Relaxed structures from a DFT study of these cases:
- a Ga vacancy with added 2 H near the interface of amorphous SiO2 on amorphous InGaZnO4 (model 2)
- a Ga vacancy near the interface of amorphous SiO2 on amorphous InGaZnO4 (model 2)

They can include metastable forms and reference structures, such as a clean host or a free molecule. Learned potentials proposed many of the starting structures, and made any amorphous part.

A periodic cell (Ga19H2In20O150Si35Zn20, charge +3, net moment 2 μB), relaxed in r2SCAN:
246
Lattice="11 0 0 0 11 0 0 0 26.7144" pbc="T T T"
In 0.003 9.051 0.027
In 8.381 5.822 0.064
O 3.481 9.086 0.067
Zn 9.022 1.225 0.234
O 6.993 1.514 0.216
Zn 10.733 3.564 0.57
O 7.213 4.02 0.607
O 6.656 6.927 0.722
Zn 5.853 0.184 0.868
O 6.775 9.507 0.875
O 9.75 10.606 1.042
Zn 2.663 7.562 1.149
Ga 2.543 10.516 1.064
O 9.72 7.877 1.279
Zn 2.361 2.542 1.668
O 3.928 6.24 1.663
O 4.225 0.051 1.773
O 9.577 2.461 1.84
O 1.46 9.167 1.78
O 1.044 4.072 1.973
O 9.089 5.383 2.088
O 1.627 0.843 2.171
In 8.435 9.24 2.25
Zn 10.681 6.619 2.344
Zn 10.562 0.724 2.473
In 7.885 3.469 2.601
In 5.702 6.641 2.565
O 1.464 6.84 2.929
O 3.444 3.28 3.039
In 2.792 5.233 3.118
O 6.602 2.054 3.441
O 7.441 7.669 3.438
Ga 4.578 10.286 3.437
O 8.942 10.848 3.522
Ga 1.651 8.59 3.587
In 0.013 3.58 3.699
O 6.758 5.096 3.665
O 3.555 8.775 3.729
Ga 8.484 6.021 3.83
O 6.369 10.213 3.837
Zn 4.798 2.406 4.034
O 0.138 1.6 4.21
Zn 1.94 0.84 4.28
O 9.15 4.085 4.406
O 4.434 6.239 4.38
O 10.036 6.811 4.42
O 3.885 0.616 4.527
Ga 7.351 0.709 4.467
O 0.876 9.995 4.555
O 1.484 4.646 5.042
Zn 6.92 8.666 5.13
Zn 10.038 0.035 5.167
Ga 5.723 5.181 5.351
Ga 3.726 7.677 5.422
O 1.812 7.765 5.544
O 4.576 3.644 5.646
O 8.643 1.362 5.683
O 5.041 8.953 6.026
Ga 2.739 3.661 6.064
In 0.233 6.297 6.062
O 6.687 6.774 6.141
O 8.354 9.594 6.101
O 2.283 1.86 6.211
O 6.208 0.965 6.331
In 9.025 3.287 6.43
O 7.035 4.27 6.446
Ga 1.07 9.443 6.358
In 4.411 10.962 6.509
O 10.972 10.953 6.915
O 4.036 6.526 6.961
O 9.562 5.306 7.056
O 2.634 10.019 7.12
Zn 6.113 2.748 7.206
Ga 0.848 1.494 7.325
Ga 7.796 5.849 7.322
Zn 7.931 0.433 7.35
O 10.908 8.342 7.443
Zn 5.522 7.707 7.512
O 10.808 2.957 7.554
Ga 9.101 8.861 7.582
O 2.7 4.088 7.87
O 1.043 6.089 8.137
O 8.003 2.291 8.224
Ga 2.935 5.975 8.298
O 8.33 7.398 8.39
O 4.343 0.659 8.611
Zn 3.39 2.483 8.683
Zn 0.247 4.42 8.748
O 8.455 10.133 8.814
O 5.307 3.162 8.991
O 1.725 1.338 9.051
O 7.278 5.269 9.095
In 2.701 10.327 9.127
Ga 0.706 7.789 9.161
O 2.613 7.833 9.213
O 5.467 8.385 9.232
Ga 8.731 2.783 9.837
Ga 5.727 4.771 9.846
O 4.045 5.636 9.83
Ga 8.852 6.213 9.848
O 0.684 9.704 9.976
O 9.622 4.453 10.146
Zn 9.886 10.595 10.075
In 5.642 1.429 10.178
O 10.057 1.548 10.303
O 10.445 7.166 10.328
In 7.134 8.951 10.371
Ga 0.807 2.051 10.508
Ga 4.112 8.011 10.481
O 1.222 3.861 10.602
O 3.406 9.756 11.021
O 7.444 2.337 11.122
O 3.853 2.405 11.115
O 6.331 10.769 11.07
O 7.967 7.077 11.241
In 3.28 4.5 11.478
O 8.853 9.734 11.593
H 3.349 1.853 11.737
O 5.628 4.754 11.74
Zn 10.849 4.734 11.84
O 2.915 6.914 11.756
O 5.453 8.093 11.856
In 1.56 10.05 11.899
O 1.252 1.137 12.06
In 9.714 7.892 12.403
In 7.71 0.401 12.482
Zn 6.808 3.436 12.686
In 6.679 6.478 12.796
O 10.794 6.23 12.984
O 2.772 7.439 12.957
O 2.21 4.621 13.172
O 0.326 9.085 13.324
O 6.365 1.775 13.515
O 10.224 3.554 13.537
O 7.922 4.817 13.537
In 4.48 8.999 13.529
O 9.37 0.721 13.755
In 0.373 1.866 13.822
H 2.298 3.836 13.793
O 2.595 10.079 13.849
O 8.162 7.657 13.925
O 5.881 10.397 14.113
Zn 1.229 6.06 14.179
O 5.255 6.915 14.206
Si 9.079 4.213 14.543
O 2.08 2.61 14.644
Si 1.212 9.659 14.601
Si 5.769 0.889 14.766
O 0.336 10.982 15.087
O 4.273 1.294 15.188
Si 9.655 10.986 15.189
O 8.269 3.077 15.365
O 8.909 9.609 15.377
Si 8.139 8.181 15.464
O 9.812 5.104 15.708
Si 3.204 2.367 15.782
O 2.146 6.272 15.753
Si 5.302 7.302 15.775
O 3.965 8.279 15.802
O 1.371 8.759 15.888
O 6.759 1.072 16.046
O 6.614 8.216 16.026
O 4.008 3.739 16.114
O 9.372 0.97 16.407
Si 2.5 7.678 16.381
Si 8.065 1.928 16.483
O 8.963 7.338 16.545
O 5.174 6.054 16.75
O 2.46 1.8 17.077
Si 9.408 5.898 17.108
Si 4.651 4.621 17.31
O 5.928 3.859 17.917
O 8.209 5.126 17.864
O 2.676 7.763 17.948
O 8.066 2.492 17.977
O 10.569 6.168 18.197
O 0.492 0.609 18.329
Si 1.765 1.629 18.506
Si 7.422 3.872 18.525
O 3.611 4.854 18.511
O 1.228 3.029 19.119
O 9.854 9.622 19.357
O 2.866 0.961 19.495
Si 2.593 7.886 19.548
Si 10.757 10.962 19.62
Si 10.84 6.476 19.788
O 1.088 7.483 19.956
O 3.073 9.346 19.998
O 7.475 3.876 20.137
Si 3.769 5.264 20.081
O 3.595 6.85 20.238
O 9.783 1.031 20.365
Si 1.195 3.809 20.544
O 0.117 5.028 20.484
O 9.631 7.296 20.524
O 5.228 4.985 20.636
Si 2.562 10.767 20.552
Si 9.238 8.866 20.696
O 0.959 10.659 20.683
O 2.647 4.437 20.883
O 7.637 8.956 21.019
Si 6.512 4.374 21.351
O 0.909 2.705 21.698
Si 9.311 0.508 21.829
O 7.693 0.469 21.923
O 9.771 9.896 21.904
O 3.236 0.135 21.962
O 7.245 5.497 22.241
O 5.519 9.901 22.244
Si 7.12 9.96 22.213
O 5.984 3.154 22.282
O 9.968 1.448 22.966
Si 4.378 10.741 23.017
Si 0.399 2.201 23.132
O 9.536 4.961 23.372
O 8.816 7.399 23.375
Si 8.205 5.889 23.473
O 5.074 1.056 23.662
Si 5.409 2.631 23.676
O 7.68 9.664 23.724
O 1.331 1.195 24.028
O 0.419 3.46 24.144
O 4.01 3.35 24.18
O 0.884 5.993 24.249
O 3.74 9.878 24.226
Si 10.725 4.87 24.438
Si 8.789 8.677 24.37
O 6.531 2.951 24.821
O 3.185 7.329 24.782
O 7.501 5.677 24.903
O 10.19 9.274 24.866
Si 2.013 6.358 25.347
Si 3.941 8.681 25.279
O 5.536 8.395 25.413
Si 1.172 1.281 25.639
Si 3.464 3.522 25.686
O 8.118 8.141 25.789
O 2.712 4.942 25.876
O 10.178 4.903 26
O 10.77 1.869 26.212
O 2.379 2.35 26.238
O 1.467 10.822 26.278
Si 6.362 2.974 26.426
Si 6.68 8.267 26.515
O 1.265 7.149 26.558
O 4.74 3.197 26.695

A periodic cell (Ga19H2In20O150Si35Zn20, charge +1, net moment 2 μB), relaxed in r2SCAN:
246
Lattice="11 0 0 0 11 0 0 0 26.7144" pbc="T T T"
In 8.404 5.841 0.084
O 3.466 9.072 0.052
Zn 9.014 1.191 0.229
O 6.982 1.505 0.196
Zn 10.726 3.544 0.583
O 7.213 4.014 0.603
O 6.66 6.934 0.707
Zn 5.852 0.194 0.902
O 6.742 9.502 0.889
Ga 2.52 10.501 1.043
O 9.716 10.553 0.968
Zn 2.646 7.55 1.151
O 9.7 7.804 1.228
Zn 2.374 2.539 1.674
O 3.938 6.248 1.652
O 4.2 0.045 1.758
O 9.572 2.433 1.829
O 1.431 9.154 1.759
O 1.044 4.061 1.974
O 1.601 0.84 2.113
O 9.085 5.351 2.091
In 8.466 9.242 2.216
Zn 10.687 6.594 2.328
Zn 10.562 0.713 2.411
In 7.896 3.465 2.602
In 5.712 6.659 2.558
O 1.473 6.822 2.913
O 3.503 3.296 2.986
In 2.822 5.23 3.125
O 6.602 2.041 3.411
O 7.457 7.678 3.424
Ga 4.557 10.294 3.434
O 8.937 10.835 3.524
Ga 1.632 8.574 3.574
In 0.039 3.582 3.724
O 6.764 5.104 3.665
O 3.533 8.781 3.698
Ga 8.489 6.02 3.826
O 6.343 10.225 3.813
Zn 1.937 0.771 4.137
Zn 4.811 2.418 4.05
O 0.24 1.648 4.317
Ga 7.391 0.687 4.405
O 9.159 4.078 4.407
O 4.446 6.267 4.369
O 10.049 6.805 4.399
O 3.84 0.635 4.504
O 0.875 9.991 4.53
Zn 10.086 0.143 5.121
O 1.519 4.644 5.053
Zn 6.902 8.687 5.104
Ga 5.734 5.2 5.352
Ga 3.717 7.702 5.407
O 1.8 7.773 5.528
O 4.58 3.685 5.624
O 8.618 1.373 5.668
O 5.015 8.99 5.988
Ga 2.768 3.698 6.106
In 0.227 6.304 6.064
O 6.692 6.785 6.141
O 8.265 9.604 6.151
O 6.161 0.999 6.352
In 9.044 3.281 6.436
Ga 1.058 9.458 6.351
In 4.355 0.014 6.511
O 2.501 1.878 6.481
O 7.036 4.277 6.456
O 4.034 6.564 6.947
O 10.982 10.973 6.893
O 9.56 5.307 7.054
O 2.62 10.007 7.141
Zn 7.883 0.411 7.315
Ga 0.896 1.475 7.346
Zn 6.146 2.753 7.254
Ga 7.793 5.85 7.332
O 10.883 8.352 7.429
O 10.869 2.962 7.524
Zn 5.528 7.759 7.475
Ga 9.073 8.867 7.588
O 2.728 4.151 7.913
O 1.037 6.109 8.135
O 8.035 2.293 8.216
Ga 2.939 6.018 8.29
O 8.325 7.395 8.412
Zn 3.382 2.417 8.543
O 4.354 0.607 8.669
Zn 0.294 4.409 8.747
O 8.449 10.142 8.832
O 5.275 3.154 9.026
O 1.736 1.302 9.099
O 7.288 5.251 9.108
Ga 0.685 7.797 9.152
O 2.604 7.854 9.202
O 5.447 8.439 9.193
In 2.748 10.265 9.172
Ga 8.743 2.779 9.837
O 4.084 5.733 9.843
Ga 5.727 4.771 9.854
Ga 8.859 6.204 9.862
O 0.692 9.688 9.976
Zn 9.901 10.594 10.061
In 5.593 1.411 10.236
O 9.639 4.445 10.151
O 10.066 1.547 10.333
O 10.457 7.15 10.342
Ga 4.131 7.887 10.434
In 7.132 8.948 10.357
Ga 0.828 2.042 10.531
O 1.237 3.862 10.617
O 7.456 2.325 11.128
O 3.423 9.654 11.129
O 6.318 10.747 11.132
O 3.892 2.382 11.259
O 7.988 7.063 11.268
In 3.274 4.471 11.459
O 8.877 9.734 11.597
Zn 10.85 4.749 11.837
O 5.631 4.757 11.755
O 2.892 6.883 11.766
O 5.493 8.022 11.774
H 3.393 1.844 11.896
In 1.533 10.041 11.91
O 1.256 1.133 12.094
In 7.777 0.437 12.436
In 9.714 7.888 12.411
Zn 6.794 3.432 12.68
In 6.665 6.484 12.819
O 10.796 6.228 13.005
O 2.755 7.438 12.953
O 2.231 4.626 13.184
In 4.473 9.091 13.303
O 0.316 9.084 13.361
O 6.412 1.76 13.527
O 10.202 3.564 13.559
O 7.885 4.815 13.587
O 9.385 0.732 13.789
In 0.363 1.875 13.829
H 2.3 3.848 13.807
O 2.592 10.083 13.875
O 8.159 7.642 13.959
O 5.841 10.379 14.139
Zn 1.269 6.079 14.163
O 5.216 7.095 14.182
Si 9.064 4.216 14.568
Si 1.215 9.659 14.625
O 2.049 2.63 14.69
Si 5.773 0.878 14.754
O 4.279 1.329 15.147
O 0.342 10.983 15.128
Si 9.666 10.981 15.214
O 8.275 3.076 15.408
O 8.925 9.601 15.396
Si 8.131 8.186 15.487
O 9.8 5.111 15.734
Si 3.214 2.377 15.775
O 2.155 6.276 15.764
Si 5.276 7.391 15.771
O 1.349 8.752 15.913
O 3.941 8.303 15.969
O 6.739 1.064 16.06
O 4.02 3.747 16.111
O 6.615 8.256 16.063
O 9.352 0.948 16.443
Si 2.475 7.676 16.425
Si 8.049 1.911 16.5
O 8.94 7.342 16.586
O 5.23 6.051 16.653
O 2.519 1.784 17.09
Si 9.415 5.907 17.129
Si 4.68 4.659 17.27
O 5.94 3.894 17.916
O 8.25 5.114 17.918
O 8.039 2.472 18
O 2.517 7.721 18.009
O 10.59 6.193 18.21
O 0.52 0.588 18.314
Si 1.787 1.616 18.497
Si 7.425 3.867 18.541
O 3.645 4.916 18.477
O 1.23 3.015 19.095
O 9.871 9.604 19.335
O 2.874 0.957 19.508
Si 2.551 7.873 19.597
Si 10.764 10.952 19.598
Si 10.826 6.465 19.812
O 3.049 9.338 20.018
Si 3.778 5.277 20.058
O 1.073 7.454 20.089
O 7.463 3.861 20.155
O 3.603 6.86 20.25
O 9.779 1.027 20.318
Si 1.191 3.797 20.52
O 0.088 4.996 20.473
O 9.597 7.287 20.512
O 5.222 4.977 20.64
Si 2.555 10.767 20.565
Si 9.227 8.863 20.674
O 0.951 10.669 20.684
O 2.638 4.444 20.831
O 7.625 8.972 20.982
Si 6.498 4.356 21.368
O 0.928 2.689 21.674
Si 9.302 0.515 21.788
O 7.684 0.482 21.869
O 9.76 9.905 21.867
O 3.234 0.136 21.968
O 5.518 9.906 22.224
Si 7.12 9.973 22.189
O 5.954 3.118 22.267
O 7.216 5.46 22.282
O 9.96 1.458 22.918
Si 4.377 10.728 23.019
Si 0.395 2.198 23.11
O 8.741 7.408 23.345
O 9.538 4.992 23.367
Si 8.181 5.883 23.512
O 5.072 1.036 23.673
Si 5.402 2.614 23.68
O 7.701 9.703 23.689
O 1.316 1.189 24.004
O 0.407 3.461 24.106
O 4.002 3.335 24.165
O 0.895 5.979 24.231
O 3.731 9.849 24.206
Si 8.785 8.682 24.346
Si 10.721 4.87 24.433
O 6.528 2.943 24.809
O 3.192 7.309 24.765
O 10.223 9.208 24.789
O 7.52 5.67 24.944
Si 2.015 6.346 25.339
Si 3.937 8.663 25.276
O 5.532 8.394 25.401
Si 1.164 1.271 25.623
Si 3.46 3.508 25.677
O 8.107 8.215 25.776
O 2.716 4.93 25.861
O 10.198 4.887 25.996
O 10.763 1.863 26.186
O 2.376 2.338 26.209
O 1.467 10.807 26.239
Si 6.367 2.973 26.42
O 1.266 7.134 26.542
Si 6.675 8.28 26.512
O 4.74 3.189 26.674
In 10.956 9.036 26.706

A periodic cell (Ga19H2In20O150Si35Zn20, charge +3, net moment 2 μB), relaxed in HSE06:
246
Lattice="11 0 0 0 11 0 0 0 26.7144" pbc="T T T"
In 10.951 9.15 0.012
Zn 9.001 1.28 0.184
O 6.95 1.537 0.198
Zn 10.758 3.628 0.514
O 7.191 4.024 0.548
O 6.634 6.962 0.677
Zn 5.826 0.175 0.826
O 6.767 9.527 0.874
Ga 2.517 10.597 1.048
O 9.696 10.679 0.983
Zn 2.683 7.688 1.126
O 9.753 8.008 1.311
Zn 2.436 2.606 1.656
O 3.945 6.381 1.666
O 4.2 0.119 1.751
O 9.603 2.544 1.801
O 1.488 9.235 1.799
O 1.096 4.148 1.899
O 9.056 5.473 1.992
O 1.601 0.937 2.131
Zn 10.725 6.692 2.245
In 8.466 9.37 2.225
Zn 10.543 0.806 2.406
In 7.911 3.546 2.535
In 5.718 6.743 2.551
O 3.529 3.394 2.984
O 1.467 6.884 2.985
In 2.847 5.319 3.087
O 7.432 7.771 3.408
Ga 4.557 10.371 3.42
O 6.656 2.178 3.466
In 0.092 3.61 3.584
O 6.8 5.179 3.625
Ga 1.663 8.663 3.614
O 8.932 10.909 3.589
Ga 8.497 6.143 3.713
O 3.567 8.848 3.713
O 6.347 10.329 3.772
Zn 4.823 2.478 4.024
Zn 1.895 0.825 4.151
O 0.202 1.738 4.323
O 9.237 4.156 4.26
O 10.037 6.893 4.338
Ga 7.375 0.781 4.435
O 4.462 6.298 4.381
O 3.814 0.703 4.495
O 0.911 10.066 4.625
O 1.558 4.638 5.011
Zn 6.903 8.798 5.062
Zn 10.133 0.197 5.162
Ga 5.787 5.205 5.292
Ga 3.753 7.76 5.413
O 1.827 7.885 5.513
O 4.635 3.721 5.658
O 8.625 1.393 5.763
In 0.362 6.35 5.812
O 5.072 9.041 5.962
Ga 2.803 3.74 6.133
O 6.712 6.703 6.121
O 6.141 1.008 6.239
In 9.124 3.336 6.179
O 8.247 9.579 6.245
O 7.149 4.178 6.419
In 4.308 0.045 6.457
O 2.458 1.939 6.535
Ga 1.089 9.529 6.486
O 0.049 0.067 6.943
O 9.611 5.341 6.89
O 4.035 6.739 6.998
Zn 6.109 2.75 7.197
Zn 7.824 0.304 7.274
Ga 7.824 5.793 7.292
O 2.703 9.909 7.286
Zn 5.653 7.754 7.432
Ga 0.867 1.593 7.48
O 10.673 2.997 7.61
O 10.864 8.474 7.594
Ga 9.018 8.789 7.683
O 1.19 6.202 7.779
O 2.84 4.193 7.921
Zn 10.96 4.76 8.348
Ga 3.011 6.029 8.306
O 8.274 7.282 8.427
O 4.463 0.527 8.568
O 7.609 1.853 8.573
Zn 3.395 2.391 8.588
O 8.287 9.988 8.946
O 7.2 5.127 9.013
O 5.208 3.049 9.119
Ga 0.564 7.562 9.148
O 5.443 8.637 9.058
In 3.599 9.579 9.118
O 1.723 1.578 9.171
O 2.455 7.658 9.571
In 5.987 1.153 9.828
O 4.201 5.81 9.816
O 10.531 6.125 9.756
Ga 5.653 4.672 9.896
Ga 8.68 5.926 9.899
Ga 8.649 2.494 9.978
O 10.036 1.315 10.164
Zn 9.668 10.421 10.241
In 6.973 8.829 10.386
O 10.964 8.905 10.543
Ga 0.732 1.774 10.636
O 9.132 4.144 10.609
O 3.266 10.212 11.025
Ga 3.662 6.955 11.191
O 7.995 7.038 11.224
O 5.978 10.588 11.25
O 7.403 1.965 11.292
O 3.922 2.269 11.519
O 0.965 3.39 11.629
H 1.808 3.863 11.574
O 5.923 4.714 11.749
O 8.511 9.692 11.733
In 1.475 9.66 11.78
O 5.293 7.81 11.901
Zn 10.35 4.617 12.049
O 0.891 0.727 12.127
H 4.29 4.802 12.091
O 3.404 5.182 12.341
O 2.614 7.86 12.404
In 9.602 8.028 12.365
O 3.665 1.633 12.491
In 7.407 0.278 12.672
Zn 6.988 3.346 12.667
O 10.715 6.34 12.713
In 4.412 9.63 12.693
In 6.734 6.381 12.852
Zn 1.228 7.054 13.519
O 0.34 8.958 13.546
O 8.04 4.717 13.649
O 6.22 1.934 13.717
In 0.703 2.008 13.709
O 9.056 0.644 13.829
O 10.26 3.437 13.805
O 2.575 10.281 13.8
O 8.176 7.57 13.929
O 5.717 10.517 14.091
In 3.467 5.152 14.389
O 2.363 3.099 14.527
O 5.306 6.277 14.471
Si 1.261 9.85 14.592
Si 9.082 4.085 14.748
Si 5.687 0.96 14.883
O 0.292 0.145 14.983
O 2.145 6.518 15.212
Si 9.601 10.973 15.159
O 4.218 1.391 15.43
O 9.089 9.471 15.394
Si 8.198 8.126 15.455
O 8.214 3.018 15.58
Si 3.217 2.566 15.82
O 9.819 5.027 15.85
Si 5.368 7.261 15.798
O 4.056 8.204 15.754
O 6.624 8.242 15.848
O 1.52 8.986 15.919
O 4.071 3.995 16.129
O 6.679 0.982 16.165
Si 2.555 7.784 16.21
O 9.285 0.808 16.484
Si 8.017 1.79 16.607
O 8.815 7.22 16.611
O 2.247 2.176 16.998
O 5.259 6.2 17.014
Si 9.39 5.839 17.203
Si 4.787 4.734 17.479
O 2.554 7.452 17.753
O 5.989 3.812 17.928
O 8.282 5.002 18.014
O 8.024 2.332 18.115
O 10.569 6.207 18.23
O 0.425 0.822 18.271
Si 1.694 1.819 18.479
Si 7.463 3.755 18.622
O 3.661 4.808 18.593
O 1.245 3.192 19.183
O 2.861 1.054 19.306
Si 2.579 7.896 19.321
O 9.82 9.756 19.281
Si 10.74 0.079 19.546
O 3.043 9.42 19.511
Si 10.853 6.571 19.8
O 1.114 7.571 19.877
Si 3.792 5.37 20.131
O 3.621 6.963 20.096
O 7.423 3.796 20.216
Si 2.593 10.773 20.285
O 9.833 1.151 20.356
O 9.671 7.431 20.498
O 1.002 10.679 20.49
Si 1.213 3.947 20.619
O 5.266 5.132 20.646
O 0.134 5.158 20.551
Si 9.264 8.994 20.644
O 2.656 4.601 20.957
O 7.676 9.06 20.977
Si 6.492 4.422 21.388
O 0.949 2.806 21.724
O 3.292 10.992 21.704
Si 9.344 0.609 21.807
O 9.827 10.012 21.833
O 7.729 0.553 21.895
O 7.282 5.529 22.216
O 5.581 9.938 22.207
Si 7.174 10.038 22.196
O 5.871 3.236 22.279
O 9.987 1.546 22.945
Si 4.355 10.727 22.882
Si 0.413 2.291 23.148
O 9.569 5.046 23.346
O 8.782 7.452 23.348
O 4.921 1.102 23.512
Si 8.211 5.933 23.469
Si 5.308 2.652 23.648
O 7.75 9.751 23.691
O 1.34 1.268 24.013
O 0.437 3.548 24.148
O 3.715 9.868 24.087
O 3.941 3.396 24.168
O 0.902 6.071 24.245
Si 10.736 4.96 24.427
Si 8.807 8.714 24.355
O 6.444 2.893 24.787
O 3.207 7.369 24.782
O 10.224 9.262 24.823
O 7.482 5.676 24.857
Si 3.939 8.749 25.226
Si 2.018 6.429 25.357
O 5.537 8.496 25.391
Si 1.155 1.346 25.625
Si 3.429 3.583 25.68
O 8.113 8.201 25.765
O 2.704 5.006 25.881
O 10.177 4.987 25.975
O 10.746 1.939 26.152
O 2.356 2.41 26.226
O 1.434 10.892 26.267
Si 6.318 2.978 26.393
Si 6.679 8.313 26.492
O 1.279 7.222 26.563
O 4.708 3.247 26.671
In 8.314 5.819 26.706
O 3.465 9.207 26.702

A periodic cell (Ga19H2In20O150Si35Zn20, charge +2, net moment 1 μB), relaxed in HSE06:
246
Lattice="11 0 0 0 11 0 0 0 26.7144" pbc="T T T"
In 8.358 5.742 0.036
O 3.496 9.086 0.02
Zn 9.008 1.173 0.186
O 6.962 1.457 0.176
Zn 10.723 3.53 0.576
O 7.209 3.956 0.596
O 6.692 6.896 0.708
Zn 5.839 0.114 0.838
O 6.771 9.451 0.892
O 9.73 10.553 0.941
Ga 2.543 10.505 1.03
Zn 2.688 7.566 1.123
O 9.78 7.848 1.272
Zn 2.378 2.567 1.659
O 3.975 6.283 1.685
O 4.219 0.014 1.769
O 9.552 2.416 1.802
O 1.488 9.152 1.759
O 1.022 4.066 1.984
O 1.623 0.853 2.1
O 9.069 5.358 2.06
In 8.511 9.226 2.186
Zn 10.726 6.558 2.293
Zn 10.582 0.725 2.354
In 7.914 3.465 2.596
In 5.749 6.667 2.566
O 1.498 6.816 2.927
O 3.487 3.32 2.996
In 2.859 5.257 3.131
O 6.612 2.065 3.419
O 7.47 7.691 3.428
Ga 4.558 10.307 3.458
O 8.958 10.816 3.492
Ga 1.656 8.568 3.568
In 0.069 3.579 3.739
O 6.786 5.118 3.672
Ga 8.505 6.033 3.789
O 3.54 8.8 3.758
O 6.334 10.238 3.867
Zn 1.936 0.744 4.105
Zn 4.807 2.431 4.053
Ga 7.442 0.68 4.307
O 0.253 1.65 4.315
O 9.181 4.046 4.379
O 4.459 6.286 4.39
O 10.067 6.761 4.395
O 3.838 0.643 4.528
O 0.881 9.973 4.524
Zn 10.093 0.159 5.104
O 1.511 4.646 5.068
Zn 6.899 8.688 5.128
Ga 5.748 5.208 5.349
Ga 3.716 7.705 5.441
O 8.576 1.353 5.644
O 4.572 3.717 5.611
O 1.79 7.768 5.55
O 5.012 8.992 6.047
Ga 2.776 3.724 6.111
In 0.234 6.291 6.055
O 6.672 6.774 6.171
O 8.27 9.594 6.175
Ga 1.053 9.456 6.343
In 9.025 3.264 6.4
In 4.343 0.011 6.535
O 6.109 1.007 6.493
O 2.507 1.908 6.513
O 7.042 4.267 6.453
O 10.996 10.988 6.869
O 9.562 5.287 7.023
O 4.001 6.587 6.99
O 2.606 10.012 7.151
Zn 7.848 0.384 7.294
Ga 0.882 1.5 7.32
Zn 6.173 2.764 7.31
Ga 7.799 5.832 7.323
O 10.842 2.967 7.491
Zn 5.506 7.749 7.523
O 10.89 8.388 7.466
Ga 9.073 8.859 7.608
O 2.711 4.171 7.909
O 1.009 6.118 8.142
O 8.056 2.3 8.204
Ga 2.914 6.029 8.332
O 8.35 7.361 8.383
Zn 3.356 2.429 8.513
O 4.286 0.625 8.714
Zn 0.219 4.427 8.709
O 8.428 10.112 8.855
O 1.675 1.33 9.098
O 5.265 3.144 9.06
O 7.243 5.274 9.106
Ga 0.67 7.796 9.169
In 2.643 10.33 9.156
O 2.58 7.829 9.258
O 5.471 8.358 9.281
Ga 8.71 2.787 9.836
Ga 5.7 4.772 9.87
O 4.024 5.646 9.875
Ga 8.817 6.228 9.861
O 0.662 9.707 10.02
O 9.597 4.465 10.135
Zn 9.869 10.602 10.075
In 5.527 1.416 10.26
O 10.027 1.561 10.35
O 10.416 7.177 10.348
In 7.108 8.987 10.412
Ga 0.786 2.049 10.545
Ga 4.094 8.026 10.511
O 1.195 3.857 10.635
O 3.365 9.754 11.042
O 7.424 2.341 11.123
O 6.334 10.796 11.117
O 3.875 2.409 11.31
O 7.943 7.105 11.257
In 3.235 4.473 11.455
O 8.847 9.753 11.623
O 5.64 4.777 11.759
Zn 10.803 4.756 11.824
O 2.893 6.938 11.796
O 5.421 8.108 11.897
In 1.539 10.064 11.931
H 3.405 1.885 11.97
O 1.203 1.135 12.105
In 7.772 0.48 12.43
In 9.697 7.903 12.413
Zn 6.768 3.438 12.696
In 6.661 6.483 12.804
O 10.774 6.241 12.983
O 2.762 7.446 12.978
O 2.25 4.642 13.187
O 0.317 9.088 13.355
O 6.403 1.746 13.527
O 10.205 3.555 13.556
O 7.896 4.809 13.565
In 4.458 9 13.558
O 9.371 0.734 13.782
H 2.307 3.859 13.799
In 0.356 1.879 13.857
O 8.155 7.648 13.941
O 2.576 10.086 13.872
Zn 1.228 6.061 14.166
O 5.269 6.914 14.235
O 5.807 10.386 14.187
Si 9.058 4.206 14.555
Si 1.199 9.669 14.626
O 2.042 2.645 14.683
Si 5.757 0.89 14.771
O 4.27 1.373 15.142
O 0.318 10.987 15.112
Si 9.64 10.982 15.204
O 8.269 3.064 15.384
O 8.908 9.599 15.378
Si 8.134 8.177 15.473
O 9.788 5.098 15.718
Si 3.198 2.403 15.784
O 2.11 6.298 15.764
Si 5.306 7.308 15.793
O 3.963 8.274 15.81
O 1.381 8.788 15.922
O 6.721 1.086 16.07
O 3.986 3.776 16.136
O 6.617 8.216 16.053
O 9.332 0.944 16.431
Si 2.497 7.687 16.391
Si 8.04 1.919 16.497
O 8.957 7.336 16.555
O 5.173 6.07 16.778
O 2.5 1.798 17.085
Si 9.397 5.894 17.111
Si 4.647 4.639 17.329
O 5.922 3.867 17.921
O 8.204 5.125 17.875
O 8.049 2.491 17.986
O 2.703 7.752 17.954
O 10.567 6.154 18.19
O 0.521 0.616 18.317
Si 1.796 1.627 18.506
Si 7.413 3.873 18.53
O 3.62 4.865 18.538
O 1.264 3.025 19.12
O 9.88 9.624 19.32
O 2.892 0.95 19.489
Si 2.607 7.875 19.548
Si 10.78 10.961 19.598
Si 10.85 6.469 19.772
O 1.102 7.468 19.938
O 3.085 9.337 19.985
O 7.467 3.873 20.137
Si 3.776 5.266 20.106
O 9.804 1.032 20.331
O 3.601 6.851 20.262
Si 1.207 3.808 20.542
O 0.128 5.022 20.463
O 9.65 7.304 20.495
Si 2.581 10.756 20.54
O 5.229 4.982 20.66
Si 9.257 8.871 20.657
O 0.979 10.655 20.659
O 2.649 4.441 20.898
O 7.659 8.96 20.971
Si 6.515 4.358 21.361
O 0.91 2.705 21.687
Si 9.323 0.508 21.79
O 3.26 0.111 21.944
O 7.709 0.464 21.871
O 9.788 9.903 21.854
O 5.553 9.891 22.203
Si 7.154 9.953 22.179
O 5.988 3.122 22.265
O 7.248 5.466 22.252
O 9.969 1.444 22.93
Si 4.41 10.712 22.987
Si 0.394 2.198 23.118
O 8.772 7.388 23.346
O 9.547 4.978 23.372
Si 8.195 5.874 23.492
O 5.088 1.027 23.637
Si 5.419 2.6 23.661
O 7.727 9.675 23.682
O 1.325 1.192 24.003
O 0.405 3.45 24.125
O 4.02 3.318 24.15
O 0.905 5.965 24.239
O 3.782 9.833 24.181
Si 8.808 8.659 24.343
Si 10.728 4.864 24.436
O 3.209 7.305 24.748
O 6.533 2.912 24.805
O 10.239 9.189 24.796
O 7.501 5.652 24.904
Si 2.039 6.34 25.325
Si 3.967 8.651 25.252
O 5.555 8.359 25.41
Si 1.177 1.275 25.616
Si 3.475 3.502 25.654
O 2.753 4.931 25.845
O 8.136 8.179 25.774
O 10.192 4.885 25.996
O 10.778 1.853 26.188
O 2.38 2.35 26.202
O 1.486 10.817 26.238
Si 6.356 2.923 26.408
O 1.304 7.129 26.534
Si 6.706 8.236 26.506
O 4.74 3.166 26.662
In 10.981 9.035 26.696
